Relaxed structures from a DFT study of these cases:
- a Si vacancy near the interface of nitrided SiO2 on 4H-SiC(11-20)
- a Si vacancy with added 4 H near the interface of nitrided SiO2 on 4H-SiC(11-20)

They can include metastable forms and reference structures, such as a clean host or a free molecule. Learned potentials proposed many of the starting structures, and made any amorphous part.

A periodic cell (C68H8N12O60Si106, charge +2, net moment 2 μB), relaxed in r2SCAN:
254
Lattice="10.6618 0 0 0 10.0772 0 0.2082 1.0451 27.3764" pbc="T T T"
Si 2.636 0.176 0.597
C 2.728 2.136 0.561
Si 0.953 2.889 0.633
Si 8.016 0.405 0.732
Si 9.954 5.394 0.683
Si 6.198 7.824 0.706
C 6.303 9.696 0.702
Si 6.275 2.861 0.783
Si 4.59 5.293 0.774
Si 0.934 7.849 0.772
N 7.859 2.155 0.91
N 6.215 4.613 0.898
N 0.878 4.651 0.853
N 4.624 7.045 0.903
N 10.008 7.144 0.901
N 1.006 9.612 0.851
C 0.044 2.136 2.133
C 8.935 4.676 2.125
C 3.619 9.667 2.13
Si 0.075 0.248 2.168
Si 5.375 0.272 2.199
C 5.35 2.155 2.247
Si 3.585 2.753 2.2
Si 8.916 2.785 2.174
C 3.584 4.65 2.219
Si 1.821 5.282 2.2
Si 7.166 5.294 2.195
C 1.874 7.162 2.222
C 7.203 7.181 2.152
Si 3.645 7.761 2.203
Si 8.978 7.808 2.179
C 8.962 9.708 2.164
Si 2.719 0.228 3.707
Si 8.068 0.258 3.734
C 2.695 2.127 3.729
Si 0.92 2.762 3.718
C 0.934 4.654 3.749
Si 9.822 5.293 3.723
Si 6.296 7.809 3.727
C 0.938 9.696 3.744
C 6.285 9.7 3.733
C 8.065 2.16 3.754
Si 6.272 2.777 3.76
C 6.285 4.67 3.761
Si 4.495 5.284 3.757
C 4.516 7.184 3.766
C 9.829 7.193 3.753
Si 0.955 7.804 3.75
Si 0.058 0.251 5.279
Si 5.392 0.251 5.27
C 0.05 2.144 5.279
C 5.381 2.145 5.293
Si 3.6 2.762 5.27
Si 8.939 2.773 5.285
C 3.603 4.651 5.293
C 8.938 4.662 5.277
Si 1.826 5.284 5.278
Si 7.163 5.294 5.286
C 1.838 7.181 5.29
C 7.173 7.188 5.278
Si 3.617 7.808 5.282
Si 8.946 7.811 5.281
C 3.612 9.696 5.27
C 8.943 9.699 5.286
C 2.715 2.145 6.826
C 8.047 2.148 6.835
Si 0.94 2.769 6.81
Si 6.269 2.773 6.818
C 0.939 4.657 6.826
C 6.272 4.661 6.832
Si 4.496 5.289 6.818
Si 9.828 5.292 6.81
C 4.5 7.185 6.827
C 9.832 7.186 6.827
Si 0.946 7.809 6.813
Si 6.275 7.812 6.803
C 0.945 9.697 6.834
C 6.274 9.699 6.823
Si 2.72 10.329 6.81
Si 8.051 10.332 6.816
Si 1.83 5.291 8.347
C 7.164 7.189 8.347
Si 3.612 7.812 8.349
Si 8.939 7.808 8.349
C 5.379 2.147 8.361
C 10.712 2.146 8.365
Si 3.606 2.772 8.357
Si 8.935 2.771 8.361
C 3.605 4.66 8.367
C 8.935 4.66 8.364
Si 7.16 5.295 8.355
C 1.838 7.186 8.354
C 3.607 9.701 8.37
C 8.941 9.697 8.373
Si 5.385 10.333 8.351
Si 10.716 10.331 8.363
C 2.71 2.15 9.922
C 8.044 2.145 9.921
Si 0.936 2.769 9.89
Si 6.261 2.772 9.883
C 0.937 4.656 9.897
C 6.27 4.654 9.903
Si 4.501 5.292 9.887
Si 9.823 5.289 9.888
C 4.505 7.191 9.898
C 9.845 7.186 9.891
Si 0.952 7.811 9.871
Si 6.275 7.822 9.884
C 0.944 9.699 9.931
C 6.274 9.704 9.904
Si 2.72 10.336 9.903
Si 8.049 10.33 9.895
C 7.273 7.122 11.273
C 5.374 2.166 11.425
Si 3.6 2.777 11.445
Si 8.931 2.76 11.448
C 3.613 4.661 11.441
Si 1.835 5.286 11.405
Si 7.155 5.287 11.428
C 1.838 7.194 11.407
Si 3.628 7.828 11.411
Si 8.967 7.814 11.418
Si 5.403 10.321 11.441
C 10.716 2.142 11.452
C 8.932 4.642 11.452
C 3.6 9.72 11.473
C 8.95 9.701 11.473
Si 10.721 10.332 11.464
Si 9.845 5.28 12.944
Si 0.994 7.798 12.95
Si 7.99 10.319 12.935
C 8.029 2.146 13.05
Si 0.907 2.74 12.999
Si 6.244 2.79 12.957
C 0.938 4.64 12.97
C 6.27 4.688 13.029
Si 4.487 5.307 12.963
C 4.383 7.145 12.972
C 9.893 7.181 12.957
C 6.268 9.797 12.992
Si 2.714 10.355 13.01
C 2.682 2.168 13.083
C 0.953 9.686 13.098
H 6.72 7.563 13.904
N 10.598 2.019 14.345
N 5.223 2.205 14.296
N 1.979 7.132 14.266
Si 5.308 10.514 14.294
N 3.51 4.696 14.38
Si 1.855 5.38 14.392
Si 3.555 7.85 14.394
N 8.998 9.575 14.442
Si 9.018 2.78 14.507
Si 3.639 2.919 14.517
Si 7.254 5.329 14.491
N 7.392 7.072 14.499
Si 8.989 7.708 14.454
C 9.023 4.66 14.56
C 3.666 9.69 14.57
Si 10.702 10.371 14.58
H 8.502 9.834 15.3
H 3.124 10.066 15.445
H 4.013 6.001 15.634
H 6.759 1.366 15.716
O 0.952 5.122 15.74
O 6.419 10.519 15.712
H 8.419 2.254 15.786
O 6.478 4.784 15.824
O 4.153 6.992 15.831
O 9.757 7.095 15.762
Si 10.015 5.469 15.94
O 3.171 2.55 16.06
O 0.458 9.914 16.103
O 4.199 4.677 17.171
O 5.115 8.914 17.226
Si 5.823 4.902 17.269
Si 6.327 9.938 17.3
O 9.523 5.036 17.412
Si 4.65 7.389 17.425
Si 3.293 3.354 17.483
O 7.76 9.343 17.604
Si 0.572 9.993 17.748
O 5.897 6.446 17.775
O 6.116 1.187 18.096
O 0.44 1.467 18.12
O 1.851 3.645 18.1
O 6.443 3.808 18.252
O 1.994 9.416 18.268
O 3.396 7.262 18.387
O 10.078 9.187 18.562
O 4.127 2.594 18.655
Si 5.716 2.517 18.913
Si 0.918 2.697 19.047
Si 9.849 5.032 19.003
Si 8.544 9.313 19.059
O 0.423 6.043 19.304
Si 2.779 8.458 19.327
O 10.265 3.535 19.447
O 7.885 8.053 19.807
O 8.586 5.528 19.886
O 8.248 10.643 19.931
O 4.089 9.158 19.969
O 1.777 2.194 20.296
O 6.27 2.363 20.388
O 1.82 7.877 20.477
Si 0.664 6.776 20.741
Si 8.431 6.883 20.791
Si 7.215 1.201 21.041
O 9.911 7.428 21.202
Si 4.59 9.701 21.436
O 6.17 10.1 21.444
O 3.721 0.953 21.657
Si 2.356 1.799 21.746
O 1.031 5.694 21.878
O 7.467 6.635 22.04
O 8.091 1.932 22.173
O 1.192 0.942 22.471
O 4.305 8.543 22.512
O 2.738 3.094 22.635
O 9.708 4.094 22.641
O 7.031 4.214 22.924
Si 8.352 3.275 23.073
Si 0.2 5.136 23.169
Si 6.849 5.785 23.306
O 5.312 6.292 23.553
Si 4.943 7.867 23.847
O 10.193 6.347 23.969
O 6.391 8.534 24.045
Si 1.029 10.83 24.078
Si 2.361 3.365 24.193
O 1.261 4.53 24.204
O 10.138 10.724 24.43
O 1.918 9.575 24.521
O 8.603 2.8 24.601
O 7.706 5.971 24.668
O 1.659 2.05 24.814
O 8.887 8.255 25.021
O 7.568 10.527 24.997
O 3.637 3.728 25.088
Si 9.111 6.659 25.116
O 4.008 8.216 25.126
Si 8.903 1.33 25.206
Si 7.435 8.938 25.189
Si 2.855 9.167 25.777
Si 4.058 3.994 26.624
O 9.548 6.13 26.577
O 6.913 8.406 26.615
O 3.396 10.49 26.613
O 9.176 1.3 26.789
O 5.609 3.476 26.833
H 0.416 3.622 26.775
O 4.119 5.623 26.841
O 1.888 8.366 26.797
H 5.973 11.093 27.189

A periodic cell (C68H8N12O60Si106, charge +1, net moment 1 μB), relaxed in r2SCAN:
254
Lattice="10.6618 0 0 0 10.0772 0 0.2082 1.0451 27.3764" pbc="T T T"
Si 2.637 0.177 0.605
C 2.728 2.137 0.566
Si 0.952 2.89 0.64
Si 8.016 0.407 0.739
Si 9.954 5.395 0.69
Si 6.199 7.824 0.712
C 6.304 9.697 0.706
Si 6.274 2.862 0.791
Si 4.591 5.294 0.781
Si 0.935 7.849 0.779
N 7.859 2.158 0.913
N 6.216 4.615 0.901
N 0.879 4.652 0.856
N 4.624 7.047 0.904
N 10.009 7.146 0.903
N 1.006 9.613 0.854
C 0.044 2.137 2.136
C 8.935 4.677 2.128
C 3.62 9.668 2.133
Si 0.076 0.248 2.176
Si 5.377 0.273 2.206
Si 3.586 2.754 2.208
Si 8.915 2.787 2.181
C 3.584 4.651 2.223
Si 1.821 5.282 2.208
Si 7.166 5.295 2.202
C 1.875 7.163 2.225
C 7.204 7.182 2.155
Si 3.646 7.762 2.21
Si 8.979 7.809 2.186
C 8.963 9.71 2.167
C 5.35 2.156 2.251
Si 2.719 0.23 3.717
Si 8.069 0.26 3.743
C 2.695 2.129 3.733
Si 0.92 2.763 3.727
Si 9.822 5.294 3.731
Si 6.297 7.81 3.735
C 0.938 9.698 3.747
C 6.286 9.702 3.737
C 8.065 2.162 3.757
Si 6.272 2.778 3.769
C 0.935 4.656 3.753
C 6.285 4.672 3.764
Si 4.495 5.285 3.765
C 4.516 7.186 3.768
C 9.829 7.195 3.755
Si 0.956 7.805 3.759
Si 0.059 0.252 5.288
Si 5.393 0.252 5.28
C 0.05 2.146 5.282
C 5.381 2.147 5.296
Si 3.6 2.763 5.28
Si 8.939 2.775 5.294
C 3.603 4.653 5.295
C 8.938 4.664 5.28
Si 1.825 5.286 5.288
Si 7.162 5.296 5.295
C 1.838 7.183 5.293
C 7.173 7.19 5.279
Si 3.617 7.809 5.291
Si 8.946 7.813 5.29
C 3.613 9.698 5.273
C 8.944 9.702 5.289
C 2.716 2.146 6.829
C 8.048 2.151 6.838
Si 0.941 2.772 6.82
Si 6.269 2.775 6.829
C 0.939 4.66 6.829
C 6.273 4.663 6.834
Si 4.495 5.291 6.827
Si 9.828 5.295 6.82
C 4.499 7.187 6.828
C 9.832 7.189 6.829
Si 0.946 7.811 6.824
Si 6.274 7.814 6.813
C 0.946 9.7 6.837
C 6.275 9.701 6.826
Si 2.722 10.33 6.822
Si 8.052 10.334 6.827
C 7.161 7.193 8.347
C 5.381 2.147 8.364
C 10.713 2.15 8.368
Si 3.607 2.772 8.368
Si 8.936 2.775 8.371
C 3.605 4.66 8.368
C 8.936 4.664 8.366
Si 1.83 5.295 8.357
Si 7.159 5.3 8.366
C 1.836 7.189 8.357
Si 3.613 7.811 8.362
Si 8.936 7.812 8.358
C 3.609 9.702 8.372
C 8.943 9.702 8.375
Si 5.387 10.332 8.365
Si 10.719 10.334 8.375
C 2.713 2.147 9.923
C 8.046 2.15 9.925
Si 0.941 2.774 9.898
Si 6.26 2.776 9.894
C 0.938 4.661 9.9
C 6.269 4.656 9.903
Si 4.499 5.296 9.897
Si 9.824 5.298 9.895
C 4.5 7.19 9.896
C 9.842 7.193 9.891
Si 0.954 7.813 9.888
Si 6.268 7.819 9.897
C 0.947 9.703 9.934
C 6.277 9.704 9.909
Si 2.728 10.33 9.919
Si 8.05 10.333 9.906
C 7.273 7.12 11.274
C 5.374 2.169 11.424
Si 3.605 2.785 11.449
C 3.612 4.66 11.44
C 8.934 4.652 11.449
Si 1.841 5.3 11.413
Si 7.148 5.29 11.438
C 1.836 7.201 11.408
Si 8.96 7.822 11.427
C 10.721 2.149 11.453
Si 8.939 2.773 11.455
Si 3.659 7.799 11.462
C 3.608 9.714 11.478
C 8.953 9.71 11.474
Si 5.413 10.321 11.463
Si 10.725 10.337 11.47
Si 9.847 5.292 12.943
Si 7.992 10.349 12.937
C 8.051 2.169 13.049
Si 0.915 2.75 13.002
Si 6.248 2.788 12.963
C 0.938 4.649 12.974
C 6.266 4.676 13.025
Si 4.487 5.36 12.952
C 4.475 7.147 12.952
C 9.888 7.193 12.959
Si 0.998 7.8 12.962
C 6.295 9.848 12.997
Si 2.725 10.352 13.014
C 2.687 2.174 13.082
C 0.954 9.694 13.096
H 6.668 7.535 13.892
N 10.608 2.029 14.35
N 5.223 2.219 14.309
N 1.957 7.154 14.293
Si 3.59 7.81 14.31
Si 5.312 10.517 14.279
N 3.505 4.71 14.396
Si 1.85 5.407 14.398
Si 8.965 7.722 14.446
N 9.001 9.591 14.443
Si 9.027 2.796 14.504
Si 3.641 2.934 14.514
Si 7.245 5.335 14.474
N 7.374 7.078 14.486
C 3.678 9.669 14.547
C 9.02 4.674 14.556
Si 10.703 10.379 14.574
H 8.499 9.859 15.294
H 3.133 10.02 15.43
H 4.012 5.946 15.54
H 6.687 1.407 15.742
O 0.937 5.131 15.746
O 6.399 10.543 15.733
H 8.432 2.27 15.784
O 6.483 4.773 15.815
O 4.156 6.944 15.793
O 9.731 7.11 15.764
Si 10.003 5.487 15.928
O 3.158 2.54 16.057
O 0.457 9.925 16.106
O 4.195 4.653 17.18
O 5.117 8.868 17.198
Si 5.817 4.875 17.252
Si 6.307 9.911 17.291
O 9.506 5.05 17.404
Si 4.634 7.342 17.367
Si 3.279 3.34 17.474
O 7.752 9.342 17.601
Si 0.57 9.991 17.741
O 5.882 6.413 17.777
O 0.432 1.46 18.137
O 1.84 3.643 18.101
O 6.061 1.114 18.157
O 6.434 3.753 18.217
O 1.99 9.418 18.276
O 3.385 7.247 18.351
O 10.075 9.186 18.563
O 4.101 2.58 18.661
Si 5.691 2.489 18.906
Si 0.903 2.702 19.044
Si 9.836 5.035 18.986
Si 8.539 9.32 19.048
O 0.416 6.037 19.298
Si 2.787 8.435 19.299
O 10.246 3.538 19.438
O 7.888 8.067 19.817
O 8.581 5.534 19.886
O 8.247 10.651 19.927
O 4.098 9.124 19.958
O 1.751 2.221 20.312
O 6.259 2.372 20.386
O 1.834 7.856 20.463
Si 0.668 6.769 20.729
Si 8.436 6.89 20.787
Si 7.206 1.207 21.027
O 9.92 7.424 21.203
Si 4.587 9.692 21.414
O 6.163 10.104 21.437
O 3.706 0.939 21.621
Si 2.353 1.797 21.74
O 1.032 5.689 21.873
O 7.477 6.641 22.044
O 8.08 1.933 22.169
O 1.193 0.942 22.478
O 4.306 8.551 22.513
O 2.758 3.076 22.644
O 9.704 4.092 22.639
O 7.029 4.219 22.924
Si 8.347 3.274 23.067
Si 0.2 5.133 23.162
Si 6.853 5.791 23.303
O 5.316 6.298 23.551
Si 4.945 7.874 23.845
O 10.196 6.341 23.972
O 6.393 8.537 24.048
Si 1.031 10.831 24.083
Si 2.366 3.36 24.195
O 1.263 4.522 24.193
O 10.14 10.727 24.435
O 1.917 9.574 24.527
O 8.599 2.799 24.595
O 7.708 5.972 24.669
O 1.662 2.049 24.822
O 8.889 8.254 25.02
O 7.571 10.526 24.999
O 3.636 3.732 25.094
Si 9.114 6.657 25.118
O 4.009 8.22 25.125
Si 8.903 1.333 25.209
Si 7.437 8.937 25.193
Si 2.856 9.169 25.783
Si 4.057 3.995 26.632
O 9.55 6.132 26.58
O 6.916 8.408 26.619
O 3.397 10.492 26.616
O 9.174 1.307 26.791
O 5.609 3.478 26.837
H 0.419 3.625 26.779
O 4.12 5.625 26.844
O 1.89 8.367 26.802
H 5.973 11.094 27.194

A periodic cell (C68H8N12O60Si106, charge +2), relaxed in HSE06:
254
Lattice="10.6618 0 0 0 10.0772 0 0.2082 1.0451 27.3764" pbc="T T T"
Si 2.627 0.167 0.601
C 2.718 2.128 0.572
Si 0.945 2.88 0.64
Si 8.007 0.401 0.728
Si 9.945 5.386 0.68
Si 6.191 7.817 0.715
C 6.296 9.689 0.709
Si 6.26 2.852 0.79
Si 4.586 5.283 0.786
Si 0.931 7.842 0.772
N 7.843 2.147 0.922
N 0.866 4.64 0.859
N 6.205 4.602 0.91
N 4.625 7.032 0.923
N 10.009 7.133 0.91
N 1.001 9.602 0.861
C 0.034 2.126 2.136
C 8.928 4.666 2.126
C 3.613 9.657 2.133
Si 0.069 0.238 2.168
Si 5.369 0.263 2.2
Si 3.575 2.742 2.2
Si 8.906 2.776 2.174
C 3.575 4.639 2.226
Si 1.812 5.272 2.198
Si 7.16 5.284 2.198
C 1.871 7.152 2.221
C 7.201 7.17 2.157
Si 3.641 7.751 2.208
Si 8.975 7.798 2.178
C 8.957 9.699 2.16
C 5.339 2.144 2.253
Si 2.712 0.217 3.702
Si 8.062 0.248 3.724
C 2.686 2.116 3.729
Si 0.912 2.751 3.712
C 0.927 4.643 3.746
Si 9.816 5.283 3.714
Si 0.951 7.793 3.74
Si 6.293 7.798 3.724
C 0.933 9.685 3.74
C 6.281 9.69 3.731
C 8.056 2.15 3.752
Si 6.266 2.767 3.757
C 6.278 4.66 3.761
Si 4.489 5.274 3.755
C 4.514 7.174 3.772
C 9.826 7.183 3.75
Si 0.053 0.241 5.266
Si 5.387 0.24 5.26
C 0.042 2.133 5.271
C 5.373 2.134 5.288
Si 3.594 2.751 5.261
Si 8.933 2.763 5.276
C 3.598 4.64 5.289
C 8.933 4.651 5.269
Si 1.822 5.273 5.266
Si 7.16 5.284 5.277
C 1.837 7.17 5.277
C 7.17 7.178 5.275
Si 3.612 7.797 5.28
Si 8.942 7.802 5.271
C 3.608 9.685 5.264
C 8.939 9.689 5.276
C 2.711 2.134 6.817
C 8.04 2.138 6.824
Si 0.935 2.758 6.794
Si 6.265 2.762 6.806
C 0.935 4.645 6.811
C 6.268 4.65 6.822
Si 4.493 5.277 6.808
Si 9.826 5.282 6.794
C 4.498 7.173 6.832
C 9.829 7.176 6.815
Si 0.944 7.799 6.788
Si 6.271 7.802 6.793
C 0.942 9.687 6.818
C 6.271 9.688 6.81
Si 2.716 10.318 6.796
Si 8.046 10.323 6.799
C 10.706 2.135 8.344
Si 3.603 2.761 8.341
Si 8.932 2.76 8.344
C 8.932 4.649 8.346
Si 1.828 5.278 8.323
Si 7.16 5.286 8.334
C 1.836 7.172 8.324
C 7.155 7.18 8.338
Si 3.609 7.801 8.348
Si 8.927 7.802 8.325
Si 5.384 10.323 8.331
Si 10.71 10.323 8.339
C 5.377 2.137 8.351
C 3.605 4.652 8.357
C 3.607 9.688 8.356
C 8.936 9.69 8.352
Si 0.917 7.804 9.805
C 2.709 2.136 9.9
C 8.044 2.14 9.906
Si 0.931 2.749 9.866
Si 6.268 2.771 9.862
C 0.931 4.637 9.865
C 6.276 4.651 9.886
Si 4.502 5.279 9.875
Si 9.822 5.276 9.863
C 4.509 7.178 9.932
C 9.819 7.173 9.864
Si 6.283 7.811 9.861
C 0.94 9.689 9.9
C 6.276 9.697 9.885
Si 2.716 10.323 9.877
Si 8.054 10.326 9.877
C 1.789 7.174 11.307
C 10.715 2.127 11.424
C 5.381 2.187 11.414
Si 8.934 2.748 11.436
Si 3.589 2.768 11.425
C 8.941 4.637 11.435
C 3.613 4.651 11.413
Si 1.827 5.261 11.361
Si 7.173 5.275 11.394
C 7.233 7.144 11.355
Si 3.537 7.826 11.387
Si 8.98 7.816 11.391
C 3.611 9.707 11.448
C 8.945 9.699 11.441
Si 10.724 10.315 11.441
Si 5.39 10.37 11.383
H 6.67 7.481 12.219
Si 1.02 7.815 12.836
C 0.952 4.623 12.937
Si 9.867 5.269 12.929
C 2.687 2.147 13.027
C 8.036 2.16 13.037
Si 0.913 2.712 12.97
Si 6.256 2.804 12.958
C 6.27 4.748 13.015
Si 4.422 5.249 12.985
C 9.91 7.164 12.956
H 6.092 8.796 13.035
C 6.274 9.867 12.961
Si 8.092 10.326 12.993
Si 2.724 10.356 12.978
C 3.877 7.06 13.125
C 0.98 9.673 13.068
N 2.364 7.034 13.921
H 6.708 7.605 14.174
N 10.616 2.011 14.304
N 5.263 2.216 14.283
N 3.517 4.568 14.315
Si 1.956 5.305 14.329
N 9.052 9.605 14.344
Si 5.376 10.565 14.41
Si 3.651 2.845 14.482
Si 9.039 2.757 14.527
Si 7.289 5.238 14.505
Si 9.124 7.881 14.455
C 3.662 9.811 14.519
C 9.064 4.673 14.551
Si 10.653 10.352 14.567
N 7.439 7.124 14.687
Si 3.676 8.006 14.655
H 3.152 10.218 15.402
O 6.316 10.048 15.609
O 1.023 5.316 15.658
H 7.225 7.301 15.675
H 8.466 2.276 15.8
O 6.489 4.864 15.835
O 9.794 7.158 15.752
Si 10.074 5.532 15.918
O 3.166 2.507 16.006
O 4.176 7.42 16.04
O 0.495 9.891 16.067
O 4.177 4.681 17.122
Si 6.434 10.043 17.205
Si 5.752 5.025 17.261
Si 3.361 3.312 17.427
O 9.647 5.078 17.389
Si 4.698 7.625 17.577
O 7.816 9.347 17.577
O 6.459 1.465 17.723
O 5.916 6.57 17.702
O 5.21 9.138 17.739
Si 0.585 9.943 17.724
O 0.504 1.414 18.121
O 1.929 3.577 18.077
O 1.986 9.317 18.23
O 6.42 4.013 18.297
O 4.259 2.491 18.493
O 10.101 9.149 18.549
O 3.527 7.307 18.612
Si 5.86 2.56 18.734
Si 0.993 2.647 19.03
Si 9.927 5.01 18.999
Si 8.557 9.27 19.023
O 10.339 3.503 19.395
O 0.484 6.013 19.351
Si 2.753 8.496 19.415
O 7.914 7.988 19.75
O 8.642 5.478 19.859
O 8.272 10.563 19.951
O 3.904 9.374 20.103
O 6.329 2.293 20.222
O 1.856 2.17 20.292
O 1.774 7.905 20.542
Si 0.667 6.764 20.786
Si 8.435 6.835 20.754
Si 7.226 1.183 20.993
O 9.894 7.377 21.22
Si 4.562 9.802 21.52
O 6.153 10.136 21.462
Si 2.371 1.851 21.785
O 3.777 1.077 21.885
O 1.038 5.697 21.935
O 7.447 6.594 21.988
O 8.073 1.962 22.121
O 1.196 0.973 22.475
O 4.301 8.591 22.545
O 2.643 3.192 22.642
O 9.681 4.118 22.661
O 7.002 4.212 22.932
Si 8.326 3.277 23.052
Si 0.178 5.146 23.201
Si 6.834 5.79 23.279
O 5.303 6.309 23.538
Si 4.936 7.879 23.85
O 10.184 6.37 23.989
O 6.388 8.528 24.062
Si 1.025 10.841 24.074
Si 2.317 3.394 24.215
O 1.194 4.532 24.28
O 10.136 10.732 24.434
O 1.901 9.582 24.529
O 8.574 2.782 24.574
O 7.695 5.989 24.642
O 1.661 2.051 24.82
O 7.559 10.52 25.015
O 3.603 3.748 25.103
Si 9.092 6.664 25.12
O 3.999 8.219 25.135
O 8.878 8.26 25.057
Si 8.891 1.329 25.196
Si 7.425 8.934 25.203
Si 2.842 9.168 25.772
Si 4.044 3.993 26.631
O 9.522 6.127 26.585
O 6.898 8.405 26.628
O 3.383 10.482 26.624
O 9.159 1.319 26.783
O 5.591 3.471 26.844
H 0.409 3.612 26.785
O 1.881 8.368 26.799
O 4.111 5.618 26.86
H 5.966 11.081 27.195
